Relaxed structures: Pnna GeAsSe(001) on Fm-3m PbSe(100)

2 cells of GeAsSe(001) on 5 of PbSe(100), with [010] along [01-3]; the film is strained by −4.6% and −4.6% in the plane and +4.7% along its normal. The learned potential PET-MAD placed the film on the substrate, for up to three pairs of terminations. DFT then relaxed up to 6 Å on each side of the interface, with the rest of the substrate held and the rest of the film rigid, and the same atoms of each slab alone.

The interface (32 As, 32 Ge, 40 Pb and 72 Se atoms), relaxed in r2SCAN+rVV10:
176
Lattice="4.3452 8.6904 0 -8.6904 4.3452 0 0 0 60.48" pbc="T T F"
Pb -2.178 2.171 6.921
Se -4.348 4.338 6.9
Se -0.002 4.338 6.9
Pb -6.523 6.516 6.921
Pb -2.178 6.516 6.921
Pb 2.167 6.516 6.921
Se -4.348 8.683 6.9
Se -0.003 8.683 6.9
Pb -2.178 10.861 6.921
Se -4.348 13.028 6.9
Se -2.177 2.169 9.805
Pb -4.349 4.345 9.798
Pb -0.003 4.345 9.798
Se -6.522 6.514 9.805
Se -2.177 6.514 9.805
Se 2.168 6.514 9.805
Pb -4.349 8.69 9.798
Pb -0.003 8.69 9.798
Pb 4.342 8.69 9.798
Se -2.177 10.859 9.805
Se 0 0 13.007
Pb -2.173 2.173 13.007
Se -4.345 4.345 13.007
Se 0 4.345 13.007
Pb -6.518 6.518 13.007
Pb -2.173 6.518 13.007
Pb 2.173 6.518 13.007
Se -4.345 8.69 13.007
Se 0 8.69 13.007
Pb -2.173 10.863 13.007
Pb 0 0 16.079
Se -2.173 2.173 16.079
Pb -4.345 4.345 16.079
Pb 0 4.345 16.079
Se -6.518 6.518 16.079
Se -2.173 6.518 16.079
Se 2.173 6.518 16.079
Pb -4.345 8.69 16.079
Pb 0 8.69 16.079
Se -2.173 10.863 16.079
Se 0 0 19.152
Pb -2.173 2.173 19.152
Se -4.345 4.345 19.152
Se 0 4.345 19.152
Pb -6.518 6.518 19.152
Pb -2.173 6.518 19.152
Pb 2.173 6.518 19.152
Se -4.345 8.69 19.152
Se 0 8.69 19.152
Pb -2.173 10.863 19.152
Pb 0 0 22.224
Se -2.173 2.173 22.224
Pb -4.345 4.345 22.224
Pb 0 4.345 22.224
Se -6.518 6.518 22.224
Se -2.173 6.518 22.224
Se 2.173 6.518 22.224
Pb -4.345 8.69 22.224
Pb 0 8.69 22.224
Se -2.173 10.863 22.224
Pb -2.181 2.168 25.396
Se -4.352 4.34 25.377
Se -0.006 4.335 25.427
Pb -6.523 6.508 25.393
Pb -2.182 6.519 25.383
Pb 2.17 6.504 25.377
Se -4.348 8.682 25.401
Se -0.002 8.691 25.421
Pb -2.18 10.857 25.408
Se -4.348 13.026 25.379
Se -2.178 2.175 28.316
Pb -4.359 4.343 28.307
Pb -0.024 4.346 28.335
Se -6.53 6.474 28.319
Se -2.175 6.544 28.285
Se 2.18 6.486 28.269
Pb -4.368 8.672 28.342
Pb -0.01 8.685 28.335
Pb 4.325 8.672 28.301
Se -2.168 10.873 28.353
Se -2.379 9.049 31.446
Se -6.523 7.878 31.476
Se -2.067 5.517 31.571
Se 1.865 7.023 31.608
As -5.474 4.482 31.69
As -3.466 12.427 31.705
As -1.099 2.286 31.811
As 0.912 10.261 31.796
Ge -2.254 7.33 33.031
Ge 2.034 5.224 33.087
Ge -5.715 6.395 33.131
Ge -3.204 10.501 33.123
Ge -1.331 4.138 33.34
Ge 1.117 8.422 33.349
Ge -0.107 0.794 33.435
Ge -4.459 3.072 33.394
As -4.064 7.279 34.641
As -4.822 9.605 34.664
As 0.309 5.139 34.79
As -0.557 7.435 34.767
Se -7.268 6.13 34.886
Se -1.632 10.774 34.858
Se -3.008 3.966 34.987
Se 2.776 8.589 35.017
Se -0.802 2.883 37.715
Se -5.147 5.056 37.715
Se 0.584 9.675 37.714
Se -3.762 11.848 37.714
As -1.883 6.202 37.939
As 1.657 6.352 37.935
As -6.228 8.375 37.939
As -2.688 8.525 37.935
Ge -2.283 1.934 39.246
Ge -6.628 4.107 39.246
Ge 0.809 3.1 39.426
Ge -3.536 5.273 39.426
Ge 3.311 7.288 39.42
Ge -1.034 9.46 39.42
Ge -0.112 6.281 39.599
Ge -4.457 8.454 39.599
As -3.283 3.396 40.914
As -7.629 5.568 40.914
As 3.07 9.164 40.913
As -1.276 11.337 40.913
Se -0.004 4.525 41.128
Se -4.349 6.698 41.128
Se -0.218 8.04 41.126
Se -4.564 10.213 41.126
Se -2.175 5.614 43.914
Se 1.956 6.952 43.917
Se -6.52 7.786 43.914
Se -2.389 9.124 43.917
As -1.113 2.311 44.132
As -5.458 4.483 44.132
As 0.893 10.248 44.13
As -3.452 12.421 44.13
Ge 2.058 5.194 45.445
Ge -2.287 7.367 45.445
Ge -1.368 4.189 45.619
Ge -5.713 6.361 45.619
Ge 1.138 8.372 45.622
Ge -3.207 10.545 45.622
Ge -0.112 0.848 45.796
Ge -4.457 3.02 45.796
As 0.288 5.115 47.105
As -4.057 7.288 47.105
As -0.516 7.437 47.108
As -4.861 9.61 47.108
Se -2.979 3.968 47.33
Se -7.325 6.141 47.33
Se 2.755 8.591 47.329
Se -1.591 10.763 47.329
Se -0.807 2.887 50.137
Se -5.152 5.06 50.137
Se 0.584 9.676 50.136
Se -3.761 11.849 50.136
As -1.885 6.198 50.372
As 1.663 6.356 50.372
As -6.231 8.37 50.372
As -2.682 8.529 50.372
Ge -2.286 1.939 51.663
Ge -6.631 4.111 51.663
Ge 0.803 3.099 51.85
Ge -3.543 5.271 51.85
Ge 3.319 7.291 51.846
Ge -1.026 9.464 51.846
Ge -0.11 6.279 52.024
Ge -4.455 8.452 52.024
As -3.283 3.392 53.332
As -7.628 5.565 53.332
As 3.059 9.17 53.327
As -1.286 11.343 53.327
Se 0.023 4.531 53.555
Se -4.322 6.704 53.555
Se -0.245 8.032 53.551
Se -4.591 10.205 53.551

The strained slab of Pnna GeAsSe(001) alone (32 As, 32 Ge and 32 Se atoms), relaxed in r2SCAN+rVV10:
96
Lattice="4.3452 8.6904 0 -8.6904 4.3452 0 0 0 35.84" pbc="T T F"
Se -2.142 5.597 6.898
Se 1.921 6.956 6.899
Se -6.488 7.77 6.898
Se -2.424 9.128 6.899
As -1.116 2.292 7.137
As -5.461 4.465 7.136
As 0.891 10.261 7.137
As -3.453 12.433 7.137
Ge 2.062 5.19 8.411
Ge -2.283 7.362 8.411
Ge -1.351 4.177 8.605
Ge -5.697 6.35 8.604
Ge 1.129 8.376 8.605
Ge -3.216 10.548 8.605
Ge -0.112 0.845 8.799
Ge -4.457 3.018 8.8
As 0.3 5.123 10.074
As -4.046 7.295 10.073
As -0.521 7.429 10.074
As -4.867 9.602 10.074
Se -2.962 3.968 10.314
Se -7.307 6.14 10.313
Se 2.739 8.586 10.314
Se -1.607 10.759 10.314
Se -0.807 2.881 13.116
Se -5.152 5.054 13.116
Se 0.579 9.673 13.116
Se -3.767 11.845 13.116
As -1.888 6.2 13.341
As 1.652 6.35 13.337
As -6.233 8.372 13.341
As -2.693 8.522 13.337
Ge -2.288 1.932 14.648
Ge -6.633 4.104 14.648
Ge 0.804 3.098 14.828
Ge -3.541 5.27 14.828
Ge 3.306 7.285 14.822
Ge -1.039 9.458 14.822
Ge -0.117 6.279 15.001
Ge -4.462 8.451 15.001
As -3.288 3.393 16.316
As -7.634 5.566 16.316
As 3.064 9.162 16.315
As -1.281 11.334 16.315
Se -0.009 4.523 16.53
Se -4.354 6.695 16.53
Se -0.224 8.037 16.528
Se -4.569 10.21 16.528
Se -2.18 5.611 19.316
Se 1.951 6.949 19.319
Se -6.525 7.784 19.316
Se -2.394 9.122 19.319
As -1.118 2.308 19.534
As -5.464 4.481 19.534
As 0.888 10.246 19.531
As -3.457 12.418 19.531
Ge 2.053 5.192 20.847
Ge -2.292 7.364 20.847
Ge -1.373 4.186 21.02
Ge -5.719 6.359 21.02
Ge 1.133 8.37 21.024
Ge -3.212 10.542 21.024
Ge -0.117 0.845 21.198
Ge -4.462 3.018 21.198
As 0.283 5.112 22.507
As -4.062 7.285 22.507
As -0.521 7.435 22.51
As -4.866 9.607 22.51
Se -2.985 3.966 22.732
Se -7.33 6.138 22.732
Se 2.75 8.588 22.731
Se -1.596 10.761 22.731
Se -0.812 2.885 25.538
Se -5.157 5.057 25.538
Se 0.579 9.674 25.538
Se -3.766 11.846 25.538
As -1.89 6.195 25.774
As 1.658 6.354 25.773
As -6.236 8.368 25.774
As -2.688 8.526 25.773
Ge -2.291 1.936 27.065
Ge -6.636 4.109 27.065
Ge 3.314 7.289 27.247
Ge -1.031 9.461 27.247
Ge 0.797 3.096 27.251
Ge -3.548 5.269 27.251
Ge -0.115 6.277 27.426
Ge -4.46 8.45 27.426
As -3.288 3.39 28.733
As -7.633 5.562 28.733
As 3.054 9.168 28.728
As -1.291 11.34 28.728
Se 0.018 4.528 28.957
Se -4.327 6.701 28.957
Se -0.251 8.03 28.953
Se -4.596 10.203 28.953
